Relaxed structures from a DFT study of the Σ3 (77-8)/(-1-14)[1-10] asymmetric tilt grain boundary in bcc W

They can include metastable forms and reference structures, such as a clean host or a free molecule. Learned potentials proposed many of the starting structures, and made any amorphous part.

One form of the boundary (W104), relaxed in r2SCAN:
104
Lattice="4.4816 0 0 -2.2408 14.2604 0.0039 2.2408 -1.6486 26.1475" pbc="T T T"
W 2.241 9.068 0.136
W 0 12.938 0.381
W 0 2.555 0.611
W 2.241 6.428 0.876
W 0 10.295 1.13
W 2.241 14.168 1.362
W 2.241 3.788 1.608
W 0 7.657 1.871
W 2.241 11.528 2.124
W 2.241 1.146 2.359
W 0 5.021 2.599
W 2.241 8.888 2.871
W 0 12.759 3.118
W 0 2.388 3.32
W 2.241 6.244 3.61
W 0 10.119 3.873
W 4.482 -0.258 4.094
W 2.241 3.606 4.375
W 0 7.49 4.599
W 2.241 11.361 4.861
W 2.241 0.95 5.096
W 0 4.911 5.331
W 2.241 8.68 5.609
W 0 12.522 5.888
W 4.482 2.44 6.019
W 2.241 6.059 6.331
W 0 9.855 6.652
W 4.482 0.01 6.799
W 0 7.189 7.42
W 2.241 2.3 7.5
W 2.241 11.754 7.571
W 0 4.508 8.135
W 2.241 -0.309 8.254
W 2.241 9.189 8.286
W 4.482 1.822 8.952
W 2.241 6.587 9.009
W 0 11.311 9.008
W 2.241 3.957 9.626
W 0 8.692 9.738
W 2.241 13.421 9.748
W 0 6.039 10.435
W 2.241 1.292 10.456
W 2.241 10.775 10.511
W 4.482 3.411 11.172
W 2.241 8.146 11.237
W 0 12.901 11.22
W 4.482 0.767 11.944
W 2.241 5.511 11.937
W 0 10.257 11.984
W 2.241 2.893 12.649
W 0 7.621 12.714
W 2.241 12.378 12.719
W 2.241 0.241 13.429
W 4.482 4.998 13.434
W 2.241 9.725 13.499
W 4.482 2.362 14.164
W 2.241 7.108 14.211
W 0 11.852 14.204
W 4.482 -0.282 14.928
W 2.241 4.473 14.911
W 0 9.208 14.976
W 2.241 1.844 15.637
W 4.482 6.58 15.713
W 2.241 11.327 15.692
W 2.241 -0.802 16.4
W 4.482 3.927 16.41
W 2.241 8.662 16.522
W 4.482 1.307 17.14
W 2.241 6.032 17.139
W 0 10.797 17.196
W 2.241 3.43 17.862
W 2.241 12.928 17.894
W 4.482 8.111 18.013
W 2.241 0.865 18.577
W 2.241 10.319 18.648
W 4.482 5.43 18.728
W 0 12.609 19.349
W 4.482 2.764 19.496
W 2.241 6.56 19.817
W 0 10.178 20.129
W 4.482 0.097 20.26
W 2.241 3.939 20.539
W 4.482 7.708 20.817
W 2.241 11.669 21.052
W 2.241 1.258 21.287
W 4.482 5.129 21.549
W 2.241 9.013 21.773
W 2.241 -1.384 22.051
W 4.482 2.5 22.275
W 2.241 6.375 22.538
W 4.482 10.231 22.828
W 4.482 -0.14 23.03
W 2.241 3.731 23.277
W 4.482 7.598 23.549
W 2.241 11.473 23.789
W 2.241 1.091 24.024
W 4.482 4.962 24.277
W 2.241 8.831 24.54
W 2.241 -1.549 24.786
W 4.482 2.324 25.018
W 2.241 6.191 25.272
W 4.482 10.064 25.537
W 4.482 -0.319 25.767
W 2.241 3.551 26.012

One form of the boundary (W212), relaxed in r2SCAN:
212
Lattice="8.9633 0 -0.001 2.2408 14.2604 -0.0095 2.2322 6.1351 26.6372" pbc="T T T"
W 1.12 7.13 0
W 5.602 7.13 0
W 3.36 11.009 0.249
W 7.844 11.013 0.227
W 3.36 0.613 0.504
W 7.844 0.62 0.495
W 1.116 4.482 0.758
W 5.605 4.483 0.758
W 3.36 8.36 0.994
W 7.843 8.367 0.975
W 5.595 12.238 1.235
W 10.09 12.241 1.233
W 1.116 1.838 1.51
W 5.606 1.848 1.504
W 3.36 5.706 1.75
W 7.842 5.715 1.74
W 5.589 9.605 1.962
W 10.095 9.607 1.961
W 7.844 13.481 2.231
W 3.359 13.459 2.253
W 3.355 3.061 2.509
W 7.846 3.073 2.506
W 5.596 6.962 2.727
W 10.087 6.959 2.727
W 7.842 10.866 2.931
W 3.36 10.809 3.035
W 5.596 14.682 3.254
W 10.088 14.69 3.252
W 1.116 4.314 3.493
W 5.603 4.317 3.494
W 3.359 8.169 3.721
W 7.841 8.237 3.651
W 5.569 12.07 3.973
W 10.114 12.07 3.972
W 5.604 1.677 4.248
W 1.116 1.638 4.261
W 3.36 5.499 4.474
W 7.841 5.584 4.455
W 5.596 9.486 4.714
W 10.084 9.484 4.713
W 3.352 13.228 5.018
W 7.846 13.345 4.97
W 3.353 2.83 5.239
W 7.846 2.879 5.226
W 5.597 6.871 5.466
W 10.082 6.87 5.468
W 7.844 10.882 5.614
W 5.569 14.365 6.021
W 10.109 14.401 6.004
W 1.116 4.257 6.239
W 5.601 4.254 6.242
W 7.837 8.549 6.308
W 3.357 9.147 6.264
W 5.467 11.425 6.832
W 10.22 11.435 6.825
W 1.111 1.674 7.004
W 5.605 1.655 6.983
W 3.357 6.494 7.008
W 7.84 6.235 7.116
W 5.57 8.591 7.733
W 10.105 8.592 7.732
W 7.84 13.323 7.698
W 7.837 3.772 7.82
W 3.359 3.861 7.77
W 3.356 13.403 7.757
W 7.837 10.702 8.398
W 3.358 10.756 8.419
W 5.572 5.943 8.51
W 10.104 5.944 8.51
W 5.605 15.51 8.487
W 10.071 15.481 8.513
W 3.356 8.093 9.226
W 7.837 8.051 9.226
W 10.075 12.843 9.159
W 5.601 12.85 9.158
W 1.126 3.316 9.254
W 5.587 3.313 9.251
W 5.594 10.201 9.911
W 10.081 10.2 9.909
W 3.357 5.444 9.991
W 7.837 5.416 10.019
W 3.359 14.938 9.971
W 7.834 14.925 9.956
W 3.358 2.79 10.728
W 7.836 2.777 10.742
W 5.595 7.553 10.715
W 10.08 7.553 10.714
W 3.358 12.3 10.698
W 7.836 12.283 10.677
W 3.356 9.671 11.442
W 7.837 9.664 11.436
W 5.601 14.402 11.441
W 10.074 14.397 11.448
W 5.595 4.909 11.472
W 10.079 4.909 11.471
W 3.356 7.033 12.208
W 7.836 7.029 12.216
W 5.599 11.769 12.176
W 10.075 11.769 12.175
W 3.357 16.521 12.211
W 7.837 16.519 12.206
W 5.597 9.144 12.942
W 10.077 9.142 12.936
W 3.357 13.874 12.94
W 7.835 13.871 12.933
W 3.357 4.39 12.95
W 7.837 4.382 12.961
W 5.599 6.507 13.708
W 10.076 6.505 13.702
W 3.356 11.237 13.706
W 7.837 11.235 13.7
W 5.597 15.996 13.68
W 10.077 15.989 13.691
W 5.597 3.86 14.435
W 10.076 3.858 14.431
W 5.597 13.349 14.426
W 10.077 13.345 14.433
W 3.359 8.61 14.467
W 7.834 8.609 14.466
W 3.359 5.982 15.194
W 7.832 5.976 15.2
W 5.597 10.714 15.205
W 10.077 10.707 15.2
W 3.354 15.469 15.17
W 7.838 15.47 15.169
W 10.076 8.078 15.943
W 3.353 12.825 15.927
W 7.838 12.826 15.926
W 5.597 17.601 15.899
W 10.076 17.588 15.914
W 5.597 8.095 15.965
W 5.596 14.962 16.623
W 10.074 5.44 16.671
W 5.599 5.453 16.685
W 3.352 10.178 16.732
W 7.839 10.177 16.73
W 10.076 14.935 16.65
W 5.596 12.327 17.415
W 10.077 12.286 17.415
W 7.846 17.065 17.39
W 12.307 17.063 17.388
W 3.358 7.535 17.483
W 7.832 7.528 17.484
W 3.362 4.898 18.129
W 3.329 14.434 18.131
W 7.861 14.435 18.132
W 7.828 4.868 18.154
W 10.076 9.623 18.222
W 5.596 9.676 18.243
W 5.596 16.606 18.821
W 10.077 6.976 18.884
W 5.594 7.055 18.944
W 3.328 11.786 18.909
W 7.863 11.787 18.908
W 10.074 16.518 18.872
W 5.594 14.143 19.525
W 10.076 13.884 19.633
W 12.322 18.704 19.638
W 7.828 18.723 19.658
W 3.213 8.944 19.817
W 7.966 8.953 19.81
W 5.596 11.829 20.333
W 10.076 11.232 20.377
W 7.832 16.125 20.4
W 12.317 16.121 20.402
W 3.324 5.977 20.637
W 7.864 6.014 20.621
W 5.589 9.496 21.027
W 3.352 13.508 21.174
W 7.836 13.508 21.175
W 5.587 17.499 21.416
W 10.08 17.548 21.403
W 10.081 7.15 21.623
W 5.587 7.034 21.671
W 3.35 10.894 21.928
W 7.838 10.892 21.927
W 5.593 14.794 22.187
W 10.074 14.879 22.168
W 7.829 18.701 22.394
W 12.317 18.74 22.38
W 3.319 8.308 22.669
W 7.865 8.308 22.669
W 10.074 12.209 22.921
W 5.592 12.141 22.991
W 7.83 16.061 23.147
W 12.317 16.064 23.148
W 3.346 5.689 23.389
W 7.837 5.696 23.388
W 10.074 9.569 23.607
W 5.591 9.512 23.71
W 3.346 13.419 23.914
W 7.838 13.416 23.915
W 5.587 17.306 24.136
W 10.078 17.318 24.132
W 5.59 6.897 24.411
W 10.075 6.92 24.389
W 3.338 10.772 24.681
W 7.845 10.774 24.679
W 5.591 14.663 24.902
W 10.073 14.672 24.892
W 7.827 18.531 25.138
W 12.318 18.541 25.131
W 3.343 8.137 25.408
W 7.838 8.14 25.406
W 10.074 12.019 25.648
W 5.59 12.011 25.666
W 7.828 15.895 25.884
W 12.317 15.896 25.884
W 5.59 19.758 26.147
W 10.073 19.765 26.138
W 5.59 9.366 26.415
W 10.073 9.37 26.392
